Relaxed structures: Rb2PdH6

One point defect at a time was put into Rb2PdH6: H vacancy; H interstitial; Rb interstitial. The perfect cell has 36 atoms. Its lattice was held, and the atoms relaxed.

Rb2PdH6 (Fm-3m), relaxed in r2SCAN+D3(BJ):
{"group": "Fm-3m", "cell": {"a": 8.436}, "sites": [["H", "24e", 0, 0, 0.193], ["Pd", "4a", 0, 0, 0], ["Rb", "8c", 0.25, 0.25, 0.25]]}

A neutral H vacancy in Rb2PdH6 (Fm-3m), 36-atom cell, spin-polarized, relaxed in r2SCAN:
{"group": "P4mm", "cell": {"a": 8.526, "c": 8.526}, "sites": [["H", "1a", 0, 0, 0.1913], ["H", "1a", 0, 0, 0.8092], ["H", "1b", 0.5, 0.5, 0.1965], ["H", "2c", 0, 0.5, 0.3101], ["H", "2c", 0, 0.5, 0.6922], ["H", "4e", 0, 0.191, 0.001], ["H", "4e", 0, 0.3089, 0.5005], ["H", "4f", 0.1912, 0.5, 0.5011], ["H", "4f", 0.3076, 0.5, 0.9953], ["Pd", "1a", 0, 0, 0.0006], ["Pd", "1b", 0.5, 0.5, 0.0022], ["Pd", "2c", 0, 0.5, 0.501], ["Rb", "4d", 0.2475, 0.2475, 0.7506], ["Rb", "4d", 0.2515, 0.2515, 0.2482]]}

A neutral H vacancy in Rb2PdH6 (Fm-3m), 36-atom cell, spin-polarized, relaxed in PBEsol:
{"group": "P4mm", "cell": {"a": 8.451, "c": 8.451}, "sites": [["H", "1a", 0, 0, 0.1929], ["H", "1a", 0, 0, 0.8069], ["H", "1b", 0.5, 0.5, 0.1977], ["H", "2c", 0, 0.5, 0.3079], ["H", "2c", 0, 0.5, 0.694], ["H", "4e", 0, 0.193, 0.0007], ["H", "4e", 0, 0.307, 0.5004], ["H", "4f", 0.1931, 0.5, 0.5008], ["H", "4f", 0.3057, 0.5, 0.9962], ["Pd", "1a", 0, 0, 0.0002], ["Pd", "1b", 0.5, 0.5, 0.0028], ["Pd", "2c", 0, 0.5, 0.5009], ["Rb", "4d", 0.2478, 0.2478, 0.7506], ["Rb", "4d", 0.2511, 0.2511, 0.2482]]}

A neutral H vacancy in Rb2PdH6 (Fm-3m), 36-atom cell, spin-polarized, relaxed in r2SCAN+D3(BJ):
{"group": "P4mm", "cell": {"a": 8.436, "c": 8.436}, "sites": [["H", "1a", 0, 0, 0.1931], ["H", "1a", 0, 0, 0.8071], ["H", "1b", 0.5, 0.5, 0.1988], ["H", "2c", 0, 0.5, 0.308], ["H", "2c", 0, 0.5, 0.694], ["H", "4e", 0, 0.193, 0.0008], ["H", "4e", 0, 0.307, 0.5004], ["H", "4f", 0.1931, 0.5, 0.5009], ["H", "4f", 0.3057, 0.5, 0.9955], ["Pd", "1a", 0, 0, 0.0005], ["Pd", "1b", 0.5, 0.5, 0.0023], ["Pd", "2c", 0, 0.5, 0.5009], ["Rb", "4d", 0.248, 0.248, 0.7506], ["Rb", "4d", 0.2513, 0.2513, 0.2482]]}

A neutral H interstitial in Rb2PdH6 (Fm-3m), 36-atom cell, spin-polarized, relaxed in r2SCAN:
{"group": "P4mm", "cell": {"a": 8.526, "c": 8.526}, "sites": [["H", "1a", 0, 0, 0.2012], ["H", "1a", 0, 0, 0.8191], ["H", "1b", 0.5, 0.5, 0.2092], ["H", "1b", 0.5, 0.5, 0.6302], ["H", "1b", 0.5, 0.5, 0.7198], ["H", "2c", 0, 0.5, 0.3201], ["H", "2c", 0, 0.5, 0.7022], ["H", "4e", 0, 0.191, 0.0111], ["H", "4e", 0, 0.3089, 0.5105], ["H", "4f", 0.1911, 0.5, 0.5109], ["H", "4f", 0.3075, 0.5, 0.0067], ["Pd", "1a", 0, 0, 0.0106], ["Pd", "1b", 0.5, 0.5, 0.0138], ["Pd", "2c", 0, 0.5, 0.511], ["Rb", "4d", 0.247, 0.247, 0.7603], ["Rb", "4d", 0.2514, 0.2514, 0.2587]]}

A neutral H interstitial in Rb2PdH6 (Fm-3m), 36-atom cell, spin-polarized, relaxed in PBEsol:
{"group": "P4mm", "cell": {"a": 8.451, "c": 8.451}, "sites": [["H", "1a", 0, 0, 0.2025], ["H", "1a", 0, 0, 0.8165], ["H", "1b", 0.5, 0.5, 0.2056], ["H", "1b", 0.5, 0.5, 0.6505], ["H", "1b", 0.5, 0.5, 0.7456], ["H", "2c", 0, 0.5, 0.3169], ["H", "2c", 0, 0.5, 0.703], ["H", "4e", 0, 0.193, 0.0104], ["H", "4e", 0, 0.3069, 0.5093], ["H", "4f", 0.1933, 0.5, 0.5101], ["H", "4f", 0.3057, 0.5, 0.0045], ["Pd", "1a", 0, 0, 0.0099], ["Pd", "1b", 0.5, 0.5, 0.0097], ["Pd", "2c", 0, 0.5, 0.5099], ["Rb", "4d", 0.247, 0.247, 0.7587], ["Rb", "4d", 0.2514, 0.2514, 0.2578]]}

A neutral H interstitial in Rb2PdH6 (Fm-3m), 36-atom cell, spin-polarized, relaxed in r2SCAN+D3(BJ):
{"group": "P4mm", "cell": {"a": 8.436, "c": 8.436}, "sites": [["H", "1a", 0, 0, 0.2034], ["H", "1a", 0, 0, 0.8174], ["H", "1b", 0.5, 0.5, 0.2111], ["H", "1b", 0.5, 0.5, 0.6284], ["H", "1b", 0.5, 0.5, 0.7191], ["H", "2c", 0, 0.5, 0.3181], ["H", "2c", 0, 0.5, 0.7041], ["H", "4e", 0, 0.193, 0.0113], ["H", "4e", 0, 0.307, 0.5104], ["H", "4f", 0.1931, 0.5, 0.5108], ["H", "4f", 0.3055, 0.5, 0.0066], ["Pd", "1a", 0, 0, 0.0108], ["Pd", "1b", 0.5, 0.5, 0.0135], ["Pd", "2c", 0, 0.5, 0.511], ["Rb", "4d", 0.2473, 0.2473, 0.7605], ["Rb", "4d", 0.2513, 0.2513, 0.2588]]}

A neutral Rb interstitial in Rb2PdH6 (Fm-3m), 36-atom cell, spin-polarized, relaxed in r2SCAN:
{"group": "Pm-3m", "cell": {"a": 8.526}, "sites": [["H", "6e", 0, 0, 0.1923], ["H", "6f", 0.1919, 0.5, 0.5], ["H", "12h", 0, 0.3074, 0.5], ["Pd", "1a", 0, 0, 0], ["Pd", "3c", 0, 0.5, 0.5], ["Rb", "1b", 0.5, 0.5, 0.5], ["Rb", "8g", 0.2413, 0.2413, 0.2413]]}

A neutral Rb interstitial in Rb2PdH6 (Fm-3m), 36-atom cell, spin-polarized, relaxed in PBEsol:
{"group": "Pm-3m", "cell": {"a": 8.451}, "sites": [["H", "6e", 0, 0, 0.1942], ["H", "6f", 0.1937, 0.5, 0.5], ["H", "12h", 0, 0.3055, 0.5], ["Pd", "1a", 0, 0, 0], ["Pd", "3c", 0, 0.5, 0.5], ["Rb", "1b", 0.5, 0.5, 0.5], ["Rb", "8g", 0.2411, 0.2411, 0.2411]]}

A neutral Rb interstitial in Rb2PdH6 (Fm-3m), 36-atom cell, spin-polarized, relaxed in r2SCAN+D3(BJ):
{"group": "Pm-3m", "cell": {"a": 8.436}, "sites": [["H", "6e", 0, 0, 0.1943], ["H", "6f", 0.1935, 0.5, 0.5], ["H", "12h", 0, 0.3054, 0.5], ["Pd", "1a", 0, 0, 0], ["Pd", "3c", 0, 0.5, 0.5], ["Rb", "1b", 0.5, 0.5, 0.5], ["Rb", "8g", 0.2415, 0.2415, 0.2415]]}
